Relaxed structures: C2221 Y3TaO7(010) on Pbca HfO2(010)

1 cell of Y3TaO7(010) on 2 of HfO2(010), with [100] along [10-1]; the film is strained by −0.9% and −4.2% in the plane and +1.7% along its normal. The learned potential PET-MAD placed the film on the substrate, for up to three pairs of terminations. DFT then relaxed up to 6 Å on each side of the interface, with the rest of the substrate held and the rest of the film rigid, and the same atoms of each slab alone.

The interface (32 Hf, 120 O, 8 Ta and 24 Y atoms), relaxed in r2SCAN+rVV10:
184
Lattice="5.037 5.2138 0 -5.037 5.2138 0 0 0 57.6" pbc="T T F"
O -2.98 3.417 7.254
O 2.057 3.417 7.254
O -0.464 4.408 7.256
O -0.464 9.621 7.256
Hf -1.346 2.945 8.262
Hf -3.865 4.876 8.261
Hf 1.172 4.876 8.261
Hf -1.346 8.159 8.262
O -0.033 1.41 9.07
O -2.551 6.411 9.069
O 2.486 6.411 9.069
O -0.033 6.624 9.07
O -2.48 3.921 9.682
O 0.038 3.901 9.683
O 2.557 3.921 9.682
O 0.038 9.114 9.683
Hf 1.271 2.375 10.517
Hf -1.247 5.445 10.517
Hf 3.79 5.445 10.517
Hf 1.271 7.589 10.517
O 0.634 0.657 11.46
O -1.885 1.951 11.461
O 0.634 5.871 11.46
O -1.885 7.165 11.461
O 0.655 3.249 12.276
O -1.864 4.573 12.276
O 3.173 4.573 12.276
O 0.655 8.463 12.276
Hf -1.23 2.79 13.217
Hf -3.749 5.031 13.217
Hf 1.288 5.031 13.217
Hf -1.23 8.004 13.217
O -0.012 1.242 14.131
O -0.012 6.456 14.131
O -2.531 6.579 14.131
O 2.506 6.579 14.131
O -2.506 3.849 14.6
O 2.531 3.849 14.6
O 0.012 3.972 14.6
O 0.012 9.185 14.6
Hf 1.23 2.424 15.513
Hf -1.288 5.397 15.513
Hf 3.749 5.397 15.513
Hf 1.23 7.638 15.513
O -0.662 1.962 16.447
O -3.181 5.859 16.447
O 1.856 5.859 16.447
O -0.662 7.176 16.447
O 1.856 3.252 17.267
O -0.662 4.569 17.267
O 4.375 4.569 17.267
O 1.856 8.466 17.267
Hf -1.288 2.79 18.201
Hf -3.807 5.031 18.201
Hf 1.23 5.031 18.201
Hf -1.288 8.004 18.201
O 0.012 1.365 19.114
O -2.506 6.456 19.114
O 2.531 6.456 19.114
O 0.012 6.579 19.114
O -0.012 3.849 19.583
O -2.531 3.972 19.583
O 2.506 3.972 19.583
O -0.012 9.063 19.583
Hf 1.288 2.424 20.497
Hf -1.23 5.397 20.497
Hf 3.807 5.397 20.497
Hf 1.288 7.638 20.497
O -1.86 1.955 21.425
O -4.383 5.854 21.448
O 0.645 5.862 21.438
O -1.841 7.189 21.424
O 0.643 3.262 22.2
O -1.897 4.568 22.236
O 3.159 4.551 22.281
O 0.662 8.462 22.283
Hf -1.237 2.857 23.183
Hf -3.729 5.037 23.212
Hf 1.262 4.996 23.169
Hf -1.261 8.018 23.203
O -2.542 6.596 24.016
O 0.003 1.304 24.086
O 0.014 6.502 24.097
O 2.533 6.541 24.052
O -0.011 3.996 24.444
O -0.004 9.234 24.649
O -2.506 3.85 24.666
O 2.505 3.867 24.748
Hf 3.725 5.53 25.409
Hf 1.192 7.573 25.378
Hf 1.212 2.314 25.512
Hf -1.196 5.474 25.68
O -2.832 6.186 26.501
O -0.334 1.575 26.585
O 2.229 6.279 26.596
O -0.237 7.025 26.608
O -0.336 4.262 27.004
Y -1.248 2.734 28.402
Y 0.881 5.557 28.401
O 2.328 6.77 29.444
O 2.275 3.927 29.457
O -2.696 4.363 29.492
O 0.147 1.564 29.566
O -0.527 6.718 29.601
O -0.206 4.131 29.932
Ta 1.13 2.86 30.661
Ta -1.529 5.418 30.661
Y 3.457 5.47 30.863
Y 1.182 8.05 30.858
O -2.721 6.748 31.453
O -0.207 9.359 32.003
O -0.062 2.116 32.116
O 1.933 4.04 32.067
O -2.34 4.242 32.083
O -0.36 6.146 32.145
O 2.311 6.747 32.23
Y -3.918 5.582 33.213
Y -1.521 7.905 33.21
Y -1.545 2.802 33.605
Y 1.138 5.478 33.606
O -2.72 6.744 34.611
O -3.241 4.029 34.731
O -0.203 4.138 34.705
O 2.835 4.245 34.733
O -0.29 1.159 34.777
O -0.115 7.122 34.774
O 2.316 6.745 35.333
Y 0.981 2.758 36.077
Ta 3.57 5.438 36.079
Y -1.388 5.516 36.077
Ta 1.058 8.05 36.079
O -0.201 9.354 36.835
O -0.596 1.433 37.387
O -2.805 3.649 37.398
O 2.403 4.631 37.403
O -2.721 6.746 37.444
O 0.189 6.843 37.386
O -0.2 4.137 37.543
Y -4.037 5.324 38.555
Y -1.408 8.167 38.556
Y -1.347 2.897 38.921
Y 0.94 5.38 38.924
O -0.201 9.351 39.935
O 2.316 6.745 40.029
O 0.316 1.638 40.057
O 2.228 3.766 40.1
O -2.633 4.515 40.098
O -0.722 6.636 40.055
O -0.202 4.138 40.657
Ta 1.052 2.831 41.403
Ta -1.46 5.443 41.402
Y 3.499 5.365 41.401
Y 1.13 8.123 41.401
O -2.72 6.747 42.159
O -0.115 2.025 42.727
O 1.923 4.04 42.711
O -2.33 4.236 42.71
O -0.286 6.256 42.722
O -0.203 9.352 42.768
O 2.319 6.744 42.867
Y -3.951 5.53 43.899
Y -1.492 7.96 43.897
Y -1.574 2.768 44.26
Y 1.172 5.51 44.257
O -3.254 3.995 45.336
O 2.86 4.287 45.331
O -2.72 6.746 45.322
O -0.307 1.141 45.406
O -0.094 7.144 45.402
O -0.201 4.138 45.534
O 2.318 6.746 45.955
Y 1.019 2.662 46.688
Y -1.432 5.607 46.685
Ta 3.496 5.451 46.794
Ta 1.136 8.034 46.791
O -0.202 9.352 47.408
O -2.702 3.852 47.92
O 2.296 4.425 47.921
O -0.519 1.425 47.986
O 0.112 6.849 47.981
O -2.722 6.742 48.219
Y -4.103 5.252 49.019
Y -1.34 8.234 49.015
O -0.207 9.351 50.333

The strained slab of C2221 Y3TaO7(010) alone (56 O, 8 Ta and 24 Y atoms), relaxed in r2SCAN+rVV10:
88
Lattice="5.037 5.2138 0 -5.037 5.2138 0 0 0 38.4" pbc="T T F"
O -0.22 4.13 7.619
Y -1.357 3.005 8.914
Y 0.918 5.254 8.913
O 2.3 6.736 9.757
O 0.096 1.627 9.965
O 2.314 3.847 10.019
O -2.752 4.412 10.02
O -0.534 6.633 9.964
O -0.219 4.13 10.524
Ta 1.114 2.821 11.154
Ta -1.553 5.439 11.155
Y 3.584 5.602 11.266
Y 1.015 7.871 11.264
O -2.737 6.737 11.971
O -0.218 9.344 12.409
O -0.125 1.95 12.543
O -0.311 6.311 12.541
O 1.789 3.973 12.611
O -2.223 4.289 12.613
O 2.3 6.738 12.635
Y -3.916 5.535 13.682
Y -1.559 7.939 13.68
Y -1.546 2.768 14.058
Y 1.109 5.493 14.057
O -2.735 6.736 15.073
O -0.306 1.151 15.238
O -3.256 4.021 15.193
O -0.218 4.131 15.167
O 2.819 4.237 15.195
O -0.13 7.114 15.236
O 2.301 6.737 15.795
Y 0.965 2.75 16.538
Ta 3.555 5.43 16.541
Y -1.403 5.508 16.539
Ta 1.043 8.042 16.54
O -0.217 9.346 17.297
O -0.611 1.425 17.849
O 0.173 6.835 17.848
O -2.82 3.641 17.86
O 2.388 4.624 17.865
O -2.737 6.738 17.905
O -0.215 4.129 18.005
Y -4.052 5.316 19.017
Y -1.424 8.159 19.017
Y -1.363 2.889 19.383
Y 0.924 5.372 19.386
O -0.217 9.343 20.397
O 0.301 1.63 20.518
O -0.737 6.628 20.517
O 2.3 6.737 20.491
O 2.213 3.758 20.562
O -2.649 4.507 20.559
O -0.218 4.131 21.118
Ta 1.036 2.823 21.865
Ta -1.476 5.435 21.864
Y 3.484 5.357 21.862
Y 1.115 8.115 21.863
O -2.735 6.739 22.621
O -0.131 2.017 23.189
O 1.907 4.032 23.173
O -2.345 4.228 23.172
O -0.301 6.248 23.184
O -0.218 9.345 23.229
O 2.303 6.736 23.329
Y -3.966 5.522 24.36
Y -1.507 7.952 24.358
Y -1.589 2.76 24.721
Y 1.157 5.502 24.719
O -3.27 3.987 25.797
O 2.844 4.279 25.793
O -2.735 6.738 25.784
O -0.322 1.133 25.868
O -0.11 7.136 25.863
O -0.216 4.13 25.996
O 2.303 6.738 26.417
Y 1.004 2.654 27.149
Y -1.448 5.599 27.147
Ta 3.48 5.443 27.256
Ta 1.121 8.026 27.253
O -0.218 9.344 27.869
O -0.534 1.417 28.447
O -2.717 3.844 28.381
O 2.28 4.417 28.382
O 0.097 6.841 28.443
O -2.737 6.734 28.68
Y -4.119 5.244 29.48
Y -1.355 8.226 29.476
O -0.223 9.344 30.794
